Relaxed structures: P42/mnm SnO2(100) on P2/c MgWO4(010)

3 cells of SnO2(100) on 2 of MgWO4(010), with [010] along [100]; the film is strained by +2.1% and −2.0% in the plane and +0.2% along its normal. The learned potential PET-MAD placed the film on the substrate, for up to three pairs of terminations. DFT then relaxed up to 6 Å on each side of the interface, with the rest of the substrate held and the rest of the film rigid, and the same atoms of each slab alone.

The interface (16 Mg, 112 O, 24 Sn and 16 W atoms), relaxed in r2SCAN+rVV10:
168
Lattice="4.658 0 0 0.075 9.815 0 0 0 56" pbc="T T F"
O 3.467 2.796 7.154
O 1.235 4.578 7.15
O 3.505 7.704 7.154
O 1.273 9.485 7.15
Mg 4.661 1.234 7.699
Mg 4.698 6.141 7.699
W 2.349 3.686 8.212
W 2.386 8.594 8.212
O 3.353 0.274 8.732
O 1.312 2.193 8.734
O 3.391 5.181 8.732
O 1.349 7.1 8.734
O 3.371 2.739 9.916
O 1.337 4.63 9.913
O 3.409 7.646 9.916
O 1.375 9.537 9.913
W 2.339 1.23 10.383
W 2.376 6.137 10.383
Mg 0.028 3.682 11.175
Mg 0.066 8.589 11.175
O 3.526 0.475 11.486
O 1.146 1.978 11.484
O 3.563 5.383 11.486
O 1.184 6.886 11.484
O 3.554 2.935 12.845
O 1.161 4.426 12.845
O 3.591 7.843 12.845
O 1.198 9.333 12.845
Mg 0.009 1.227 13.122
Mg 0.047 6.134 13.122
W 2.357 3.681 13.954
W 2.395 8.588 13.954
O 3.345 0.318 14.381
O 1.331 2.136 14.381
O 3.383 5.225 14.381
O 1.369 7.044 14.381
O 3.364 2.771 15.592
O 1.35 4.59 15.592
O 3.401 7.679 15.592
O 1.388 9.497 15.592
W 2.338 1.227 16.019
W 2.376 6.134 16.019
Mg 0.028 3.681 16.851
Mg 0.066 8.588 16.851
O 3.535 0.482 17.128
O 1.142 1.972 17.128
O 3.572 5.389 17.128
O 1.179 6.88 17.128
O 3.554 2.935 18.496
O 1.161 4.426 18.496
O 3.591 7.843 18.496
O 1.198 9.333 18.496
Mg 0.009 1.227 18.773
Mg 0.047 6.134 18.773
W 2.357 3.681 19.605
W 2.395 8.588 19.605
O 3.345 0.318 20.032
O 1.331 2.136 20.032
O 3.383 5.225 20.032
O 1.369 7.044 20.032
O 3.364 2.771 21.243
O 1.35 4.59 21.243
O 3.401 7.679 21.243
O 1.388 9.497 21.243
W 2.338 1.227 21.67
W 2.376 6.134 21.67
Mg 0.028 3.681 22.502
Mg 0.066 8.588 22.502
O 3.535 0.482 22.78
O 1.142 1.972 22.78
O 3.572 5.389 22.78
O 1.179 6.88 22.78
O 3.589 7.84 24.136
O 1.206 9.322 24.147
O 3.507 2.931 24.194
O 1.138 4.421 24.179
Mg 0.02 1.231 24.439
Mg 0.053 6.147 24.449
W 2.343 3.715 25.298
W 2.409 8.585 25.251
O 3.322 0.335 25.647
O 3.363 5.231 25.684
O 1.385 7.06 25.714
O 1.275 2.18 25.775
O 3.343 2.781 26.942
O 3.479 7.677 26.884
O 1.363 9.529 26.869
O 1.316 4.64 26.98
W 2.329 1.219 27.323
W 2.406 6.173 27.388
Mg 4.67 3.619 28.147
Mg 0.12 8.625 28.112
O 3.533 0.411 28.267
O 3.516 5.271 28.402
O 1.426 7.121 28.532
O 1.325 1.864 28.718
O 0.358 9.417 30.037
O 4.562 3.267 30.168
O 4.585 6.388 30.5
Sn 0.781 1.464 30.83
Sn 0.772 4.753 31.216
Sn 0.941 7.946 31.237
O 1.887 3.079 31.815
O 1.979 9.665 31.894
O 2.012 6.324 31.956
O 4.16 1.453 32.465
O 4.246 8.018 32.723
O 4.213 4.698 32.774
Sn 3.192 3.061 33.44
Sn 3.245 6.366 33.542
Sn 3.276 9.665 33.455
O 2.274 1.464 34.356
O 2.254 4.711 34.362
O 2.293 8.019 34.365
O 4.602 3.071 34.945
O 4.629 6.372 34.997
O 4.662 9.659 34.952
Sn 0.854 1.458 35.857
Sn 0.879 4.729 35.857
Sn 0.904 8.001 35.857
O 1.75 3.096 36.795
O 1.775 6.368 36.795
O 1.8 9.64 36.795
O 4.067 1.462 37.3
O 4.092 4.734 37.3
O 4.117 8.006 37.3
Sn 3.196 3.095 38.236
Sn 3.221 6.366 38.236
Sn 3.246 9.638 38.236
O 2.297 1.456 39.173
O 2.322 4.728 39.173
O 2.348 8 39.173
O 4.639 3.09 39.681
O 4.664 6.362 39.681
O 4.689 9.634 39.681
Sn 0.854 1.458 40.617
Sn 0.879 4.729 40.617
Sn 0.904 8.001 40.617
O 1.75 3.096 41.555
O 1.775 6.368 41.555
O 1.8 9.64 41.555
O 4.067 1.462 42.059
O 4.092 4.734 42.059
O 4.117 8.006 42.059
Sn 3.196 3.095 42.996
Sn 3.221 6.366 42.996
Sn 3.246 9.638 42.996
O 2.28 1.462 43.906
O 2.305 4.734 43.906
O 2.33 8.005 43.906
O 4.618 3.099 44.461
O 4.643 6.371 44.461
O 4.668 9.643 44.461
Sn 0.861 1.46 45.37
Sn 0.886 4.731 45.37
Sn 0.911 8.003 45.37
O 1.821 3.093 46.251
O 1.845 6.364 46.251
O 1.87 9.636 46.251
O 4.208 1.458 46.916
O 4.233 4.73 46.916
O 4.258 8.002 46.916
Sn 3.133 3.094 47.784
Sn 3.159 6.366 47.784
Sn 3.183 9.637 47.784
O 2.525 1.46 48.799
O 2.55 4.732 48.799
O 2.575 8.004 48.799

The strained slab of P42/mnm SnO2(100) alone (48 O and 24 Sn atoms), relaxed in r2SCAN+rVV10:
72
Lattice="4.658 0 0 0.075 9.815 0 0 0 32" pbc="T T F"
O 0.163 3.114 6.637
O 0.188 6.386 6.637
O 0.213 9.657 6.637
Sn 0.756 1.476 7.648
Sn 0.781 4.747 7.648
Sn 0.806 8.019 7.648
O 1.862 3.113 8.512
O 1.887 6.385 8.512
O 1.912 9.656 8.511
O 4.106 1.475 9.178
O 4.131 4.747 9.178
O 4.156 8.018 9.178
Sn 3.168 3.115 10.06
Sn 3.193 6.386 10.06
Sn 3.218 9.658 10.06
O 2.242 1.482 10.968
O 2.267 4.754 10.968
O 2.292 8.026 10.968
O 4.588 3.116 11.518
O 4.613 6.388 11.519
O 4.638 9.66 11.518
Sn 0.821 1.477 12.431
Sn 0.846 4.749 12.431
Sn 0.871 8.02 12.431
O 1.717 3.116 13.37
O 1.742 6.387 13.37
O 1.767 9.659 13.37
O 4.034 1.482 13.874
O 4.059 4.754 13.874
O 4.084 8.025 13.874
Sn 3.163 3.114 14.811
Sn 3.188 6.386 14.811
Sn 3.213 9.658 14.811
O 2.264 1.476 15.748
O 2.289 4.748 15.748
O 2.314 8.019 15.748
O 4.606 3.11 16.255
O 4.631 6.382 16.255
O 4.656 9.653 16.255
Sn 0.821 1.477 17.191
Sn 0.846 4.749 17.191
Sn 0.871 8.02 17.191
O 1.717 3.116 18.129
O 1.742 6.387 18.129
O 1.767 9.659 18.129
O 4.034 1.482 18.634
O 4.059 4.754 18.634
O 4.084 8.025 18.634
Sn 3.163 3.114 19.57
Sn 3.188 6.386 19.57
Sn 3.213 9.658 19.57
O 2.247 1.481 20.481
O 2.272 4.753 20.481
O 2.297 8.025 20.481
O 4.585 3.119 21.035
O 4.61 6.39 21.035
O 4.635 9.662 21.035
Sn 0.828 1.479 21.944
Sn 0.853 4.751 21.944
Sn 0.878 8.023 21.944
O 1.787 3.112 22.825
O 1.812 6.384 22.825
O 1.837 9.655 22.825
O 4.175 1.478 23.491
O 4.2 4.75 23.491
O 4.225 8.021 23.491
Sn 3.1 3.114 24.358
Sn 3.125 6.385 24.358
Sn 3.151 9.657 24.358
O 2.492 1.48 25.373
O 2.517 4.752 25.373
O 2.542 8.023 25.373
